Relaxed structures from a DFT study of SiHF adsorbed on Mo(321)

They can include metastable forms and reference structures, such as a clean host or a free molecule. Learned potentials proposed many of the starting structures, and made any amorphous part.

A slab (FHMo66Si), relaxed in rev-vdW-DF2 with the first 30 atoms held:
69
Lattice="9.9571 0 0 -1.9914 11.1768 0 0 0 25" pbc="T T F"
Mo 0 0 6
Mo 7.966 1.863 6
Mo 5.974 3.726 6
Mo 3.983 5.588 6
Mo 1.991 7.451 6
Mo 0 9.314 6
Mo 2.987 0.532 6.841
Mo 0.996 2.395 6.841
Mo 8.961 4.258 6.841
Mo 6.97 6.121 6.841
Mo 4.978 7.983 6.841
Mo 2.987 9.846 6.841
Mo 5.974 1.065 7.683
Mo 3.983 2.927 7.683
Mo 1.991 4.79 7.683
Mo 0 6.653 7.683
Mo 7.966 8.516 7.683
Mo 5.974 10.379 7.683
Mo 8.961 1.597 8.525
Mo 6.97 3.46 8.525
Mo 4.978 5.322 8.525
Mo 2.987 7.185 8.525
Mo 0.996 9.048 8.525
Mo -0.996 10.911 8.525
Mo 3.983 0.266 9.366
Mo 1.991 2.129 9.366
Mo 0 3.992 9.366
Mo 7.966 5.854 9.366
Mo 5.974 7.717 9.366
Mo 3.983 9.58 9.366
Mo 6.989 0.796 10.214
Mo 4.998 2.653 10.219
Mo 3.003 4.518 10.225
Mo 1.016 6.375 10.218
Mo -0.983 8.239 10.196
Mo 6.991 10.102 10.219
Mo 0.041 1.31 11.068
Mo 8.007 3.169 11.071
Mo 6.009 5.03 11.068
Mo 4.027 6.894 11.074
Mo 2.028 8.75 11.06
Mo 0.043 10.624 11.067
Mo 3.022 1.835 11.915
Mo 1.029 3.701 11.924
Mo -0.969 5.564 11.871
Mo 6.998 7.435 11.908
Mo 5.031 9.304 11.888
Mo 3.022 11.144 11.917
Mo -0.025 7.98 12.708
Mo 7.981 0.529 12.773
Mo 5.994 2.382 12.772
Mo 4.014 4.233 12.787
Mo 2.037 6.093 12.797
Mo 7.975 9.855 12.758
Mo 0.969 1.074 13.482
Mo 8.925 2.943 13.491
Mo 6.983 4.82 13.479
Mo 4.968 6.662 13.492
Mo 2.963 8.501 13.518
Mo 0.961 10.383 13.516
Mo 3.96 1.568 14.229
Mo 7.947 7.199 14.233
Mo 5.953 9.028 14.211
Mo 3.952 10.882 14.225
Mo 1.964 3.415 14.255
Mo 0.05 5.309 14.287
Si 1.019 7.616 14.988
H 0.864 6.072 15.754
F 0.839 8.314 16.457

A slab (FHMo66Si), relaxed in rev-vdW-DF2 with the first 30 atoms held:
69
Lattice="9.9571 0 0 -1.9914 11.1768 0 0 0 25" pbc="T T F"
Mo 0 0 6
Mo 7.966 1.863 6
Mo 5.974 3.726 6
Mo 3.983 5.588 6
Mo 1.991 7.451 6
Mo 0 9.314 6
Mo 2.987 0.532 6.841
Mo 0.996 2.395 6.841
Mo 8.961 4.258 6.841
Mo 6.97 6.121 6.841
Mo 4.978 7.983 6.841
Mo 2.987 9.846 6.841
Mo 5.974 1.065 7.683
Mo 3.983 2.927 7.683
Mo 1.991 4.79 7.683
Mo 0 6.653 7.683
Mo 7.966 8.516 7.683
Mo 5.974 10.379 7.683
Mo 8.961 1.597 8.525
Mo 6.97 3.46 8.525
Mo 4.978 5.322 8.525
Mo 2.987 7.185 8.525
Mo 0.996 9.048 8.525
Mo -0.996 10.911 8.525
Mo 3.983 0.266 9.366
Mo 1.991 2.129 9.366
Mo 0 3.992 9.366
Mo 7.966 5.854 9.366
Mo 5.974 7.717 9.366
Mo 3.983 9.58 9.366
Mo 6.987 0.79 10.218
Mo 4.997 2.653 10.233
Mo 3.014 4.511 10.217
Mo 1.004 6.375 10.185
Mo -0.978 8.242 10.223
Mo 6.989 10.11 10.212
Mo 0.039 1.306 11.073
Mo 8.005 3.167 11.07
Mo 6.014 5.031 11.073
Mo 4.021 6.907 11.064
Mo 2.025 8.757 11.053
Mo 0.047 10.625 11.074
Mo 3.033 1.839 11.917
Mo 1.039 3.688 11.908
Mo -0.971 5.566 11.9
Mo 7.032 7.437 11.884
Mo 5.032 9.286 11.914
Mo 3.028 11.131 11.931
Mo 1.969 6.116 12.671
Mo 0.016 7.999 12.741
Mo 7.994 0.526 12.77
Mo 6.003 2.382 12.786
Mo 4.018 4.247 12.837
Mo 7.986 9.846 12.783
Mo 0.966 1.078 13.49
Mo 8.947 2.957 13.491
Mo 6.969 4.788 13.493
Mo 5.006 6.654 13.494
Mo 0.962 10.401 13.5
Mo 2.953 8.517 13.626
Mo 3.954 1.576 14.24
Mo 1.991 3.44 14.238
Mo 0.009 5.333 14.214
Mo 7.958 7.171 14.201
Mo 5.96 9.04 14.229
Mo 3.974 10.899 14.237
Si 2.987 6.247 14.944
H 2.468 7.932 15.288
F 2.86 5.866 16.523

A slab (FHMo66Si), relaxed in rev-vdW-DF2 with the first 30 atoms held:
69
Lattice="9.9571 0 0 -1.9914 11.1768 0 0 0 25" pbc="T T F"
Mo 0 0 6
Mo 7.966 1.863 6
Mo 5.974 3.726 6
Mo 3.983 5.588 6
Mo 1.991 7.451 6
Mo 0 9.314 6
Mo 2.987 0.532 6.841
Mo 0.996 2.395 6.841
Mo 8.961 4.258 6.841
Mo 6.97 6.121 6.841
Mo 4.978 7.983 6.841
Mo 2.987 9.846 6.841
Mo 5.974 1.065 7.683
Mo 3.983 2.927 7.683
Mo 1.991 4.79 7.683
Mo 0 6.653 7.683
Mo 7.966 8.516 7.683
Mo 5.974 10.379 7.683
Mo 8.961 1.597 8.525
Mo 6.97 3.46 8.525
Mo 4.978 5.322 8.525
Mo 2.987 7.185 8.525
Mo 0.996 9.048 8.525
Mo -0.996 10.911 8.525
Mo 3.983 0.266 9.366
Mo 1.991 2.129 9.366
Mo 0 3.992 9.366
Mo 7.966 5.854 9.366
Mo 5.974 7.717 9.366
Mo 3.983 9.58 9.366
Mo 6.989 0.79 10.22
Mo 4.995 2.658 10.229
Mo 3.011 4.513 10.216
Mo 1.01 6.381 10.198
Mo -0.976 8.238 10.219
Mo 6.988 10.105 10.213
Mo 4.022 6.889 11.034
Mo 0.037 1.308 11.071
Mo 8.008 3.168 11.07
Mo 6.012 5.039 11.08
Mo 2.038 8.762 11.077
Mo 0.04 10.621 11.066
Mo 3.026 1.828 11.911
Mo 1.038 3.705 11.903
Mo -0.966 5.565 11.906
Mo 7.015 7.438 11.9
Mo 5.016 9.276 11.925
Mo 3.021 11.154 11.91
Mo 1.99 6.128 12.708
Mo 7.979 0.523 12.768
Mo 6.012 2.381 12.787
Mo 4.028 4.224 12.812
Mo 0.001 7.983 12.761
Mo 7.978 9.853 12.777
Mo 0.944 1.052 13.482
Mo 8.958 2.951 13.499
Mo 6.996 4.797 13.484
Mo 2.946 8.546 13.508
Mo 0.959 10.39 13.488
Mo 4.968 6.636 13.557
Mo 3.949 1.566 14.238
Mo 2.009 3.445 14.235
Mo 0.035 5.326 14.242
Mo 7.968 7.176 14.214
Mo 5.958 9.058 14.235
Mo 3.955 10.888 14.224
Si 3.03 5.764 14.976
H 4.673 6.252 15.311
F 2.7 6.145 16.534

A slab (FHMo66Si), relaxed in rev-vdW-DF2 with the first 30 atoms held:
69
Lattice="9.9571 0 0 -1.9914 11.1768 0 0 0 25" pbc="T T F"
Mo 0 0 6
Mo 7.966 1.863 6
Mo 5.974 3.726 6
Mo 3.983 5.588 6
Mo 1.991 7.451 6
Mo 0 9.314 6
Mo 2.987 0.532 6.841
Mo 0.996 2.395 6.841
Mo 8.961 4.258 6.841
Mo 6.97 6.121 6.841
Mo 4.978 7.983 6.841
Mo 2.987 9.846 6.841
Mo 5.974 1.065 7.683
Mo 3.983 2.927 7.683
Mo 1.991 4.79 7.683
Mo 0 6.653 7.683
Mo 7.966 8.516 7.683
Mo 5.974 10.379 7.683
Mo 8.961 1.597 8.525
Mo 6.97 3.46 8.525
Mo 4.978 5.322 8.525
Mo 2.987 7.185 8.525
Mo 0.996 9.048 8.525
Mo -0.996 10.911 8.525
Mo 3.983 0.266 9.366
Mo 1.991 2.129 9.366
Mo 0 3.992 9.366
Mo 7.966 5.854 9.366
Mo 5.974 7.717 9.366
Mo 3.983 9.58 9.366
Mo 6.988 0.796 10.218
Mo 5.001 2.655 10.219
Mo 3.011 4.517 10.227
Mo 1.022 6.366 10.201
Mo -0.988 8.242 10.18
Mo 6.987 10.107 10.216
Mo 0.041 1.311 11.064
Mo 8.005 3.171 11.074
Mo 6.021 5.038 11.082
Mo 4.02 6.902 11.086
Mo 2.037 8.75 11.06
Mo 0.038 10.626 11.054
Mo 3.033 1.832 11.912
Mo 1.037 3.699 11.914
Mo -0.968 5.551 11.908
Mo 6.99 7.444 11.881
Mo 5.02 9.303 11.903
Mo 3.021 11.141 11.925
Mo -0.031 7.978 12.613
Mo 7.967 9.852 12.735
Mo 7.983 0.528 12.776
Mo 6.007 2.39 12.774
Mo 4.022 4.244 12.782
Mo 2.016 6.093 12.805
Mo 0.977 1.066 13.478
Mo 8.944 2.941 13.493
Mo 6.988 4.845 13.501
Mo 4.985 6.682 13.497
Mo 0.957 10.383 13.521
Mo 2.899 8.496 13.573
Mo 3.972 1.585 14.231
Mo 1.986 3.401 14.241
Mo 5.96 9.039 14.222
Mo 3.953 10.876 14.223
Mo 0.061 5.238 14.285
Mo 8.047 7.266 14.273
Si 0.794 7.796 14.96
H -0.716 8.105 15.625
F 0.865 6.45 16.088
